Relaxed structures from a DFT study of Al substituting for Ni at the asymmetric 35.4° grain boundary (1 -4 1)/(-11 -4 5) (Σ27) in CsCl-type NiAl

They can include metastable forms and reference structures, such as a clean host or a free molecule. Learned potentials proposed many of the starting structures, and made any amorphous part.

A form of the boundary (Al155Ni123), relaxed in r2SCAN:
278
Lattice="9.498 0 -0.0067 -4.3173 10.99 -0.0051 -3.924 8.4639 33.885" pbc="T T T"
Ni -2.159 5.495 0
Al 2.59 5.495 0
Ni -0.421 9.172 0.049
Al 4.321 9.171 0.009
Ni 4.769 4.455 0.639
Ni 3.03 0.802 0.683
Al 7.764 0.812 0.685
Al 0.012 4.459 0.66
Al 1.73 8.149 0.685
Ni -3.008 8.165 0.679
Ni 2.15 3.43 1.328
Al 6.903 3.421 1.335
Al -0.868 7.138 1.367
Ni 3.887 7.126 1.356
Ni -3.896 10.805 1.359
Al 0.875 10.818 1.368
Al 4.331 2.43 2.024
Ni 1.289 6.088 2.05
Al 6.057 6.107 1.993
Ni -0.439 2.43 2.068
Al -1.748 9.789 2.056
Ni 3.016 9.787 2.068
Ni -1.299 5.044 2.619
Al 3.472 5.034 2.635
Al 1.724 1.406 2.707
Ni 0.425 8.808 2.692
Al 5.205 8.777 2.688
Ni 6.497 1.429 2.762
Al 0.837 4.05 3.396
Ni 5.678 4.035 3.371
Ni -2.133 7.766 3.408
Al 2.54 7.757 3.358
Ni -0.447 11.404 3.411
Al 4.312 11.402 3.409
Ni 4.72 6.711 3.92
Ni 2.991 2.99 4.049
Al -0.023 6.687 4.001
Al 7.836 3.076 4.145
Al 1.722 10.395 4.135
Ni -3.024 10.426 4.187
Ni 2.207 5.649 4.628
Al 6.862 5.723 4.643
Ni 3.899 9.37 4.676
Ni 0.456 1.967 4.751
Al 5.168 2.001 4.752
Al -0.83 9.417 4.752
Al 4.33 4.637 5.302
Al 6.003 8.314 5.393
Ni 3.06 12.004 5.528
Al -1.677 12.031 5.62
Al 3.513 7.259 5.847
Al 1.761 3.653 6.021
Ni -1.298 7.434 5.952
Ni 6.444 3.59 6.075
Al -4.337 10.947 6.202
Al 0.994 6.618 6.419
Al -1.478 5.137 6.848
Al 2.74 9.659 6.791
Ni -2.227 9.902 6.818
Ni 4.089 2.739 6.941
Al -0.511 2.513 6.95
Al 1.223 11.735 7.18
Ni 2.982 5.294 7.312
Al -0.016 9.09 7.456
Al 5.36 4.933 7.787
Al -2.66 7.809 7.981
Ni -0.511 6.796 8.216
Ni 3.565 11.63 8.2
Ni 1.893 2.799 8.281
Al 4.219 7.16 8.281
Al -1.198 11.638 8.344
Al 6.744 2.818 8.384
Al 0.698 4.766 8.368
Al 4.991 9.661 8.683
Al 1.628 7.334 9.071
Al 3.944 3.323 9.385
Al -1.998 5.426 9.455
Al -3.816 12.22 9.474
Ni 1.04 12.213 9.627
Al 2.283 10.069 9.676
Ni -2.417 10.026 9.834
Al -1.057 7.961 10.179
Ni 3.571 8.06 10.266
Ni 6.11 3.781 10.501
Ni 0.194 5.859 10.5
Al 1.452 3.702 10.591
Al 4.884 5.913 10.589
Ni -1.608 12.591 10.612
Al 3.198 12.65 10.746
Al -0.25 10.518 10.92
Ni 4.483 10.517 10.924
Al 5.803 8.376 11.211
Ni 1.14 8.414 11.279
Al 2.404 6.272 11.536
Ni -2.359 6.245 11.609
Al -1.137 4.087 11.705
Ni 3.662 4.092 11.711
Ni -4.117 12.985 11.856
Al 0.621 13.015 11.919
Ni 1.936 10.906 11.983
Al -2.79 10.961 12.075
Ni -1.547 8.854 12.304
Al 3.29 8.854 12.444
Al -0.219 6.786 12.648
Ni 1.052 4.646 12.79
Al 5.819 4.614 12.85
Al -1.966 13.466 12.984
Al 4.012 11.474 13.199
Al 0.578 9.422 13.452
Ni 5.42 9.413 13.503
Al -2.898 7.251 13.706
Ni 1.897 7.294 13.756
Al 3.224 5.183 13.915
Ni -1.543 5.172 13.961
Al -4.613 14.01 14.1
Ni 0.144 14.066 14.132
Ni -3.344 11.914 14.318
Al 1.452 11.946 14.262
Al -1.933 9.862 14.546
Ni 2.738 9.854 14.577
Ni -0.672 7.737 14.814
Al 4.093 7.72 14.807
Al 0.632 5.617 15.068
Ni 5.379 5.568 15.096
Ni -2.398 14.467 15.2
Al 2.356 14.464 15.228
Al -1.115 12.368 15.41
Ni 3.641 12.348 15.477
Ni 0.206 10.275 15.721
Al 4.922 10.274 15.721
Ni -3.25 8.182 15.933
Al 1.484 8.191 15.967
Al -1.952 6.093 16.191
Ni 2.8 6.119 16.167
Ni -4.99 14.972 16.353
Al -0.267 14.968 16.405
Ni 1.034 12.862 16.515
Al -3.707 12.866 16.578
Ni -2.4 10.779 16.787
Al 2.342 10.763 16.827
Ni 3.633 8.65 17.097
Al -1.109 8.666 17.056
Al 4.94 6.563 17.305
Ni 0.199 6.567 17.368
Al 1.5 4.461 17.478
Ni 6.223 4.456 17.53
Ni -1.567 13.31 17.716
Al 3.185 13.335 17.692
Al -0.251 11.238 17.917
Ni 4.483 11.247 17.95
Al -3.69 9.154 18.162
Ni 1.027 9.154 18.163
Ni -2.408 7.08 18.407
Al 2.347 7.061 18.473
Al -1.123 4.965 18.655
Ni 3.631 4.962 18.683
Al 0.601 13.812 18.815
Ni -4.146 13.86 18.788
Al -2.861 11.709 19.076
Ni 1.905 11.691 19.07
Ni -1.505 9.575 19.307
Al 3.166 9.567 19.337
Al -0.219 7.482 19.621
Ni 4.577 7.515 19.565
Ni 1.089 5.363 19.751
Al 5.846 5.419 19.783
Ni 2.776 14.257 19.922
Al -1.992 14.245 19.969
Ni -0.665 12.134 20.128
Al 4.131 12.178 20.178
Ni -4.187 10.016 20.38
Al 0.655 10.007 20.431
Al -2.78 7.954 20.684
Al 3.199 5.963 20.899
Al -4.586 14.815 21.033
Ni 0.18 14.783 21.094
Al 1.452 12.643 21.235
Al -2.057 10.575 21.44
Ni 2.779 10.574 21.579
Al 4.023 8.468 21.808
Ni -0.704 8.523 21.901
Al 0.612 6.414 21.965
Ni 5.35 6.443 22.027
Ni -2.429 15.337 22.172
Al 2.37 15.341 22.179
Al -1.171 13.156 22.348
Ni 3.592 13.184 22.274
Ni 0.093 11.015 22.604
Al -4.571 11.052 22.673
Ni -3.25 8.912 22.959
Al 1.483 8.911 22.963
Al -1.965 6.779 23.138
Ni 2.841 6.838 23.272
Al -3.651 13.516 23.294
Al -0.219 15.727 23.293
Ni 1.039 13.57 23.383
Ni -4.877 15.647 23.383
Ni -2.338 11.369 23.617
Al 2.29 11.468 23.704
Ni 3.65 9.402 24.049
Al -1.05 9.359 24.207
Ni 0.193 7.216 24.256
Al 5.049 7.208 24.409
Al 3.231 14.003 24.429
Al -2.712 16.106 24.498
Al -0.395 12.095 24.812
Al -3.758 9.768 25.2
Al 2.431 7.79 25.54
Al 0.535 14.662 25.516
Al -5.511 16.611 25.499
Al -2.987 12.268 25.602
Ni -0.66 16.63 25.602
Ni -2.332 7.799 25.683
Ni 1.744 12.633 25.667
Al 3.893 11.62 25.902
Al -4.127 14.495 26.096
Al 1.249 10.339 26.427
Ni -1.749 14.135 26.571
Al 0.009 7.694 26.703
Ni -2.856 16.69 26.943
Al 1.744 16.916 26.933
Al 2.711 14.291 27.036
Ni 3.46 9.526 27.065
Al -1.507 9.77 27.092
Al 0.239 12.811 27.465
Al 5.569 8.481 27.682
Ni -5.211 15.839 27.808
Ni 2.531 11.995 27.931
Al -0.528 15.776 27.863
Al -2.28 12.169 28.037
Al 2.91 7.398 28.263
Ni -1.827 7.425 28.356
Al -4.77 11.115 28.491
Al -3.097 14.791 28.581
Al 2.063 10.011 29.131
Al -3.935 17.428 29.131
Ni 0.777 17.462 29.133
Ni -2.666 10.058 29.207
Al -5.629 13.706 29.24
Ni -0.974 13.78 29.256
Al -0.489 9.034 29.748
Ni 4.257 9.003 29.696
Al -6.603 16.352 29.738
Ni -1.758 16.439 29.834
Al 1.256 12.742 29.882
Ni -3.487 12.718 29.963
Al -3.079 8.026 30.474
Ni 1.68 8.024 30.473
Al -1.307 11.672 30.525
Ni 3.366 11.663 30.475
Ni -4.445 15.393 30.512
Al 0.396 15.379 30.487
Ni -5.264 18 31.121
Ni 0.808 10.62 31.191
Al -3.972 10.652 31.196
Al -2.24 14.394 31.248
Al -0.491 18.023 31.177
Ni 2.532 14.385 31.265
Ni -1.783 9.641 31.816
Al 2.981 9.639 31.827
Ni -0.056 13.341 31.834
Ni 1.672 16.998 31.815
Al -4.825 13.322 31.89
Al -3.098 16.999 31.86
Al 0.358 8.611 32.515
Ni 5.129 8.624 32.524
Ni -2.654 12.303 32.527
Al 2.101 12.291 32.516
Al -5.67 16.008 32.549
Ni -0.917 15.998 32.555
Al -0.497 11.28 33.198
Ni 4.241 11.264 33.205
Ni -3.537 14.974 33.245
Al 1.22 14.97 33.223
Al -6.531 18.617 33.199
Ni -1.797 18.627 33.2
Ni 1.654 10.256 33.835
Al -3.088 10.258 33.874

A form of the boundary (Al155Ni123), relaxed in r2SCAN:
278
Lattice="9.498 0 0.0061 -4.3173 10.99 -0.009 -3.7597 8.3675 33.8238" pbc="T T T"
Al 0.857 1.824 0
Ni -2.159 5.495 0
Al 2.59 5.495 0
Al 4.345 9.147 -0.002
Ni -0.424 9.164 0.055
Ni 4.77 4.473 0.64
Ni 3.019 0.811 0.693
Al 7.765 0.817 0.67
Al 0.005 4.448 0.657
Al 1.728 8.14 0.68
Ni -3.019 8.17 0.69
Ni 2.154 3.439 1.341
Al 6.901 3.428 1.329
Al -0.877 7.138 1.373
Ni 3.902 7.117 1.357
Ni -3.892 10.799 1.366
Al 0.87 10.811 1.358
Al 4.33 2.45 2.016
Ni 1.289 6.065 2.021
Al 6.061 6.113 2.008
Ni 3.021 9.791 2.023
Ni -0.443 2.421 2.071
Al -1.746 9.782 2.068
Ni -1.291 5.036 2.622
Al 1.725 1.422 2.718
Ni 6.492 1.437 2.739
Al 3.478 5.043 2.658
Ni 0.434 8.787 2.718
Al 5.187 8.77 2.711
Al 2.584 7.728 3.304
Al 0.843 4.05 3.392
Ni 5.662 4.056 3.376
Ni -2.177 7.782 3.441
Ni -0.46 11.435 3.366
Al 4.301 11.384 3.385
Al -0.026 6.677 3.976
Ni 4.736 6.688 3.984
Ni 3.027 3.031 4.086
Al 7.811 3.076 4.131
Al 1.696 10.431 4.099
Ni -3.031 10.415 4.195
Al 6.937 5.698 4.631
Ni 0.426 1.95 4.72
Al 5.16 2.013 4.719
Ni 2.223 5.634 4.661
Ni 3.843 9.381 4.679
Al -0.851 9.454 4.757
Ni 1.272 8.334 5.272
Al 4.462 4.719 5.433
Al 5.959 8.296 5.472
Ni 3.052 12 5.479
Al -1.679 12.029 5.577
Al 3.4 7.31 5.892
Al 1.666 3.608 5.99
Ni -1.293 7.426 5.971
Ni 6.461 3.477 6.13
Al -4.35 10.954 6.199
Al 0.873 6.307 6.481
Al -0.645 2.527 6.829
Ni 3.964 2.776 6.799
Al 2.657 9.795 6.76
Ni -2.211 9.934 6.822
Al -1.889 5.285 7.065
Al 1.323 12.059 7.207
Al 0.052 9.012 7.393
Al 3.037 4.975 7.746
Al -2.496 7.954 8.089
Ni 5.412 4.84 8.16
Al 4.489 7.085 8.169
Ni 3.587 11.649 8.212
Ni 1.968 2.828 8.319
Ni -0.5 6.731 8.284
Al -1.109 11.629 8.296
Al 0.343 4.52 8.442
Al 6.902 2.979 8.513
Al 5.019 9.659 8.652
Al 1.705 7.288 9.032
Al 4.168 3.133 9.359
Al -3.742 12.195 9.454
Al 2.345 9.995 9.65
Al -2.105 5.614 9.737
Ni 1.209 12.15 9.683
Ni -2.329 10.008 9.797
Al -0.863 8.019 10.18
Ni 3.671 8.012 10.184
Al 4.814 5.768 10.408
Ni 0.275 5.817 10.488
Al 1.602 3.704 10.569
Ni 6.203 3.722 10.607
Ni -1.52 12.555 10.582
Al 3.316 12.606 10.768
Al -0.156 10.515 10.937
Ni 4.586 10.464 10.903
Al 5.919 8.297 11.11
Ni 1.238 8.366 11.294
Al 2.474 6.24 11.513
Ni 3.761 4.041 11.723
Al -1.058 4.07 11.685
Ni -4.005 12.954 11.842
Al 0.72 12.968 11.934
Al -2.702 10.928 12.047
Ni 2.046 10.859 11.967
Ni -1.453 8.859 12.297
Al 3.398 8.798 12.39
Al -0.205 6.731 12.594
Ni 1.107 4.62 12.764
Al 5.954 4.572 12.815
Al -1.876 13.431 12.969
Al 4.132 11.414 13.176
Ni 5.539 9.325 13.44
Al 0.674 9.383 13.443
Al -2.754 7.195 13.638
Ni 1.985 7.246 13.708
Al 3.316 5.135 13.885
Ni -1.438 5.114 13.974
Al -4.515 13.964 14.075
Ni 0.239 14.014 14.12
Al 1.564 11.896 14.25
Ni -3.244 11.869 14.301
Al -1.833 9.824 14.532
Ni 2.847 9.8 14.535
Ni -0.576 7.68 14.775
Al 4.202 7.668 14.759
Ni 5.504 5.526 15.015
Al 0.735 5.575 15.043
Ni -2.3 14.433 15.18
Al 2.458 14.406 15.198
Al -1.013 12.325 15.392
Ni 3.755 12.299 15.444
Ni 0.308 10.23 15.704
Al 5.029 10.218 15.678
Ni -3.149 8.138 15.898
Al 1.589 8.144 15.926
Ni 2.908 6.074 16.124
Al -1.851 6.057 16.169
Ni -4.888 14.927 16.336
Al -0.159 14.927 16.368
Ni 1.142 12.814 16.493
Al -3.605 12.825 16.566
Ni -2.301 10.745 16.762
Al 2.454 10.714 16.794
Al -1.011 8.624 17.028
Ni 3.743 8.593 17.059
Ni 0.301 6.524 17.329
Al 5.048 6.513 17.256
Al 1.602 4.411 17.454
Ni 6.331 4.411 17.486
Ni -1.466 13.264 17.698
Al 3.294 13.281 17.653
Al -0.147 11.194 17.896
Ni 4.591 11.2 17.924
Al -3.587 9.12 18.144
Ni 1.134 9.108 18.118
Ni -2.312 7.039 18.378
Al 2.456 7.013 18.43
Al -1.016 4.932 18.624
Ni 3.743 4.905 18.642
Ni -4.062 13.812 18.807
Al 0.708 13.764 18.779
Ni 2.018 11.658 19.047
Al -2.759 11.67 19.063
Ni -1.404 9.538 19.287
Al 3.276 9.515 19.29
Ni 4.686 7.469 19.521
Al -0.121 7.442 19.572
Ni 1.204 5.324 19.702
Al 5.957 5.375 19.747
Ni 2.881 14.224 19.848
Al -1.873 14.203 19.936
Ni -0.543 12.093 20.114
Al 4.196 12.143 20.184
Ni -4.096 10.013 20.382
Al 0.768 9.955 20.379
Al -2.689 7.925 20.646
Al 3.319 5.907 20.853
Al -4.512 14.766 21.007
Ni 0.336 14.719 21.058
Al 1.648 12.607 21.227
Al -1.955 10.541 21.431
Ni 2.896 10.479 21.525
Al 4.145 8.41 21.775
Al 0.722 6.371 21.888
Ni -0.603 8.48 21.855
Ni 5.448 6.385 21.98
Ni -2.318 15.298 22.099
Al 2.501 15.268 22.137
Al -1.031 13.098 22.309
Ni 0.204 10.972 22.528
Al -4.477 11.042 22.712
Al 1.599 8.824 22.885
Ni -3.144 8.875 22.919
Al -1.874 6.733 23.054
Ni 2.963 6.783 23.24
Ni -4.76 15.616 23.215
Ni 1.168 13.522 23.334
Al -0.16 15.634 23.253
Al -3.371 13.57 23.414
Ni -2.229 11.326 23.638
Al 2.305 11.319 23.642
Ni 3.772 9.331 24.025
Ni 0.233 7.188 24.139
Al 3.548 13.725 24.085
Al -0.903 9.344 24.172
Al 5.185 7.143 24.368
Al -2.725 16.205 24.463
Al -0.262 12.05 24.79
Al -3.576 9.679 25.17
Al -5.46 16.359 25.309
Al 1.1 14.819 25.38
Al 2.552 7.709 25.526
Ni 1.942 12.607 25.538
Ni -0.525 16.511 25.503
Ni -2.145 7.689 25.61
Al 3.939 11.384 25.733
Al -3.046 12.254 25.653
Ni -3.969 14.499 25.662
Al -1.595 14.364 26.076
Al 1.391 10.326 26.429
Al 0.119 7.279 26.615
Al 3.331 14.053 26.757
Ni 3.653 9.404 27
Ni -2.522 16.562 27.023
Al 2.088 16.811 26.993
Al -1.214 9.544 27.062
Al 0.57 13.031 27.341
Al 5.792 8.384 27.623
Ni -5.018 15.861 27.692
Al -0.223 15.73 27.832
Ni 2.736 11.912 27.851
Al -1.958 12.028 27.93
Al 3.122 7.309 28.245
Ni -1.609 7.338 28.343
Al -4.517 11.042 28.35
Al -3.019 14.62 28.389
Ni 0.17 11.005 28.55
Al 2.294 9.884 29.065
Ni -2.4 9.957 29.143
Al -3.718 17.326 29.103
Ni 1.017 17.388 29.102
Al -5.494 13.64 29.191
Ni -0.781 13.704 29.161
Ni 4.474 8.923 29.627
Al -0.253 8.908 29.723
Al -6.369 16.262 29.691
Ni -1.584 16.307 29.736
Ni -3.294 12.65 29.838
Al 1.469 12.661 29.846
Al -2.859 7.954 30.437
Ni 3.62 11.557 30.381
Ni -4.219 15.282 30.446
Al 0.599 15.288 30.43
Ni 1.903 7.903 30.456
Al -1.142 11.61 30.518
Al -3.744 10.569 31.111
Ni 1.009 10.552 31.104
Ni -5.049 17.901 31.083
Al -0.283 17.916 31.104
Al -2.035 14.295 31.164
Ni 2.733 14.302 31.2
Ni -1.578 9.548 31.799
Al 3.189 9.556 31.754
Al -4.618 13.225 31.813
Ni 0.154 13.273 31.801
Al -2.887 16.888 31.806
Ni 1.886 16.917 31.751
Al 2.32 12.201 32.449
Al 0.573 8.527 32.464
Ni 5.334 8.539 32.456
Ni -2.459 12.221 32.465
Al -5.458 15.911 32.493
Ni -0.711 15.899 32.481
Al -0.285 11.198 33.142
Ni 4.462 11.169 33.132
Ni -1.577 18.527 33.129
Ni -3.327 14.866 33.182
Al 1.438 14.89 33.165
Al -6.322 18.522 33.152
Ni 1.867 10.174 33.767

A form of the boundary (Al155Ni123), relaxed in r2SCAN:
278
Lattice="9.498 0 -0.0024 -4.3173 10.99 0.0029 -4.1168 8.4324 33.9281" pbc="T T T"
Al 0.85 1.82 -0.002
Ni -2.159 5.495 0
Al 2.59 5.495 0
Al 4.322 9.176 0.002
Ni -0.42 9.166 0.059
Ni 4.767 4.468 0.637
Ni 3.02 0.809 0.689
Al 7.764 0.823 0.676
Al -0.002 4.45 0.665
Al 1.729 8.145 0.684
Ni -3.007 8.161 0.695
Ni 2.141 3.434 1.325
Al 6.896 3.425 1.33
Ni 3.906 7.119 1.342
Al -0.867 7.135 1.375
Ni -3.896 10.805 1.365
Al 0.872 10.817 1.364
Al 4.328 2.446 2.014
Ni 1.285 6.058 2.026
Al 6.059 6.103 1.999
Ni 3.026 9.803 2.035
Ni -0.448 2.431 2.077
Al -1.745 9.787 2.065
Ni -1.303 5.038 2.625
Al 3.471 5.035 2.643
Al 1.71 1.416 2.712
Ni 0.433 8.796 2.722
Al 5.198 8.781 2.696
Ni 6.494 1.441 2.757
Al 2.583 7.728 3.286
Al 0.837 4.044 3.414
Ni 5.666 4.039 3.382
Ni -2.158 7.766 3.419
Ni -0.462 11.441 3.387
Al 4.309 11.401 3.426
Ni 4.731 6.707 3.94
Al -0.031 6.656 3.998
Ni 2.992 2.999 4.06
Al 7.825 3.074 4.14
Al 1.704 10.446 4.112
Ni -3.028 10.43 4.189
Ni 2.2 5.646 4.632
Al 6.868 5.72 4.653
Ni 3.851 9.358 4.665
Ni 0.474 1.965 4.775
Al 5.164 2.015 4.753
Al -0.853 9.456 4.752
Ni 1.289 8.35 5.232
Al 4.325 4.648 5.328
Al 5.982 8.327 5.415
Ni 3.034 12.01 5.526
Al -1.644 12.014 5.601
Al 3.454 7.258 5.862
Ni -1.281 7.434 5.953
Al 1.779 3.589 6.098
Ni 6.452 3.598 6.092
Al -4.342 10.974 6.219
Al 0.967 6.415 6.521
Al -0.655 2.566 6.842
Al 2.73 9.713 6.774
Ni -2.22 9.938 6.837
Ni 4.079 2.74 6.95
Al -1.536 5.164 6.901
Al 1.214 11.787 7.206
Ni 2.964 5.241 7.357
Al 0.04 9.029 7.391
Al 5.304 4.893 7.84
Al -2.654 7.865 7.996
Ni 3.574 11.664 8.195
Ni -0.553 6.761 8.261
Al 4.2 7.163 8.281
Al 6.726 2.831 8.421
Al 0.693 4.603 8.405
Al -1.231 11.668 8.351
Al 4.923 9.668 8.691
Al 1.582 7.27 9.108
Al 3.668 3.383 9.303
Al -2.084 5.446 9.483
Al -3.889 12.239 9.536
Al 2.166 10.091 9.633
Ni 0.901 12.296 9.62
Ni -2.495 10.069 9.835
Al -1.114 7.967 10.198
Ni 3.495 8.072 10.267
Ni 6 3.789 10.49
Ni 0.117 5.822 10.526
Al 4.793 5.922 10.602
Ni -1.702 12.6 10.635
Al 1.342 3.698 10.707
Al 3.091 12.644 10.773
Al -0.334 10.536 10.949
Ni 4.378 10.511 10.94
Al 5.728 8.391 11.213
Ni 1.063 8.42 11.294
Ni -2.443 6.252 11.628
Al 2.322 6.277 11.569
Al -1.243 4.082 11.736
Ni 3.571 4.086 11.699
Ni -4.222 12.974 11.889
Al 0.527 13.019 11.939
Ni 1.849 10.9 11.987
Al -2.882 10.96 12.103
Ni -1.633 8.856 12.319
Al 3.208 8.848 12.458
Al -0.304 6.793 12.662
Al 5.723 4.615 12.856
Ni 0.952 4.671 12.853
Al -2.054 13.464 13.019
Al 3.919 11.467 13.222
Al 0.493 9.422 13.465
Ni 5.331 9.411 13.525
Al -2.987 7.255 13.721
Ni 1.811 7.297 13.777
Al 3.138 5.179 13.932
Ni -1.636 5.176 13.98
Al -4.706 14.008 14.134
Ni 0.056 14.066 14.153
Ni -3.437 11.912 14.347
Al 1.365 11.943 14.278
Ni 2.652 9.842 14.6
Al -2.021 9.864 14.562
Ni -0.762 7.743 14.832
Al 4.008 7.716 14.827
Al 0.538 5.626 15.103
Ni 5.293 5.567 15.106
Ni -2.49 14.471 15.23
Al 2.268 14.462 15.248
Al -1.204 12.37 15.437
Ni 3.547 12.342 15.501
Ni 0.12 10.277 15.743
Al 4.834 10.273 15.749
Ni -3.335 8.183 15.951
Al 1.395 8.188 15.99
Al -2.042 6.096 16.211
Ni 2.715 6.117 16.19
Ni -5.084 14.976 16.386
Al -0.354 14.966 16.428
Ni 0.949 12.857 16.533
Al -3.801 12.868 16.607
Ni -2.49 10.781 16.812
Al 2.252 10.759 16.854
Ni 3.546 8.647 17.116
Al -1.197 8.669 17.074
Al 4.856 6.56 17.322
Ni 0.106 6.571 17.395
Al 1.409 4.462 17.501
Ni 6.139 4.452 17.542
Ni -1.66 13.311 17.739
Al 3.097 13.332 17.717
Al -0.34 11.24 17.939
Ni 4.391 11.245 17.977
Al -3.778 9.155 18.18
Ni 0.935 9.151 18.186
Ni -2.492 7.086 18.427
Al 2.259 7.058 18.492
Al -1.212 4.966 18.681
Ni 3.545 4.957 18.699
Al 0.517 13.802 18.826
Ni -4.238 13.861 18.823
Al -2.952 11.712 19.102
Ni 1.817 11.685 19.097
Ni -1.597 9.586 19.329
Al 3.076 9.564 19.367
Ni 4.492 7.516 19.581
Al -0.309 7.485 19.651
Ni 0.999 5.362 19.776
Al 5.761 5.42 19.795
Ni 2.691 14.252 19.949
Al -2.083 14.249 19.996
Ni -0.756 12.131 20.152
Al 4.043 12.173 20.207
Ni -4.276 10.017 20.404
Al 0.562 10.006 20.463
Al -2.863 7.961 20.706
Al 3.11 5.964 20.909
Al -4.667 14.813 21.073
Ni 0.103 14.757 21.075
Al 1.359 12.635 21.266
Al -2.153 10.58 21.471
Ni 2.689 10.572 21.61
Al 3.937 8.468 21.826
Ni -0.793 8.528 21.941
Al 0.528 6.409 21.989
Ni 5.278 6.454 22.039
Ni -2.516 15.342 22.229
Al 2.298 15.346 22.193
Ni 3.499 13.176 22.3
Al -1.267 13.151 22.36
Ni -0.008 11.008 22.635
Al -4.673 11.037 22.716
Ni -3.323 8.917 22.989
Al 1.39 8.892 22.979
Al -2.035 6.784 23.155
Al -0.287 15.73 23.222
Ni 2.757 6.828 23.294
Al -3.738 13.506 23.326
Ni 0.938 13.605 23.402
Ni -4.945 15.639 23.438
Ni -2.44 11.356 23.661
Al 2.169 11.461 23.73
Ni 3.55 9.359 24.093
Ni 0.155 7.132 24.308
Al -1.111 9.337 24.295
Al 4.944 7.189 24.393
Al 3.14 13.982 24.446
Al -2.613 16.045 24.626
Al -0.526 12.158 24.82
Al -3.868 9.76 25.238
Al 0.362 14.825 25.523
Al -5.671 16.597 25.508
Al 2.287 7.76 25.577
Al -3.145 12.265 25.648
Ni -2.519 7.764 25.733
Ni 1.608 12.667 25.667
Al 3.709 11.563 25.933
Al -4.249 14.535 26.088
Al 1.016 10.399 26.537
Ni -1.909 14.187 26.572
Al -0.159 7.641 26.723
Al 2.591 14.264 27.028
Ni -3.024 16.688 26.979
Ni 3.275 9.49 27.091
Al 1.71 16.862 27.087
Al -1.674 9.715 27.155
Al 0.088 13.013 27.408
Al 5.397 8.454 27.709
Ni -5.397 15.83 27.836
Al -0.724 15.839 27.831
Ni 2.336 11.994 27.976
Al -2.398 12.17 28.067
Al 2.699 7.414 28.327
Ni -1.979 7.418 28.402
Al -4.927 11.101 28.513
Al -3.269 14.78 28.6
Ni -0.234 11.078 28.696
Al 1.908 9.972 29.177
Al -4.109 17.413 29.175
Ni 0.581 17.463 29.153
Ni -2.796 10.07 29.263
Al -5.813 13.708 29.275
Ni -1.145 13.782 29.297
Ni 4.083 8.998 29.739
Al -0.649 8.982 29.817
Al -6.77 16.354 29.789
Al 1.086 12.772 29.931
Ni -1.937 16.429 29.869
Ni -3.676 12.721 29.988
Al -3.254 8.027 30.503
Ni 1.517 7.987 30.542
Ni 3.213 11.662 30.509
Ni -4.611 15.389 30.546
Al 0.218 15.384 30.514
Al -1.527 11.7 30.643
Al -4.142 10.647 31.232
Ni 0.623 10.632 31.207
Ni -5.439 17.987 31.172
Al -0.655 18.012 31.217
Al -2.416 14.393 31.286
Ni 2.359 14.389 31.303
Ni -1.97 9.625 31.894
Al 2.8 9.641 31.864
Al -5.004 13.325 31.929
Ni -0.23 13.37 31.902
Al -3.273 16.982 31.914
Ni 1.504 16.997 31.851
Al 0.183 8.611 32.565
Ni 4.951 8.623 32.564
Ni -2.851 12.309 32.587
Al 1.923 12.293 32.554
Al -5.841 16.003 32.599
Ni -1.086 15.994 32.603
Al -0.674 11.283 33.245
Ni 4.062 11.267 33.234
Ni -1.964 18.619 33.24
Ni -3.712 14.96 33.291
Al 1.058 14.978 33.264
Al -6.708 18.605 33.252
Ni 1.475 10.262 33.869
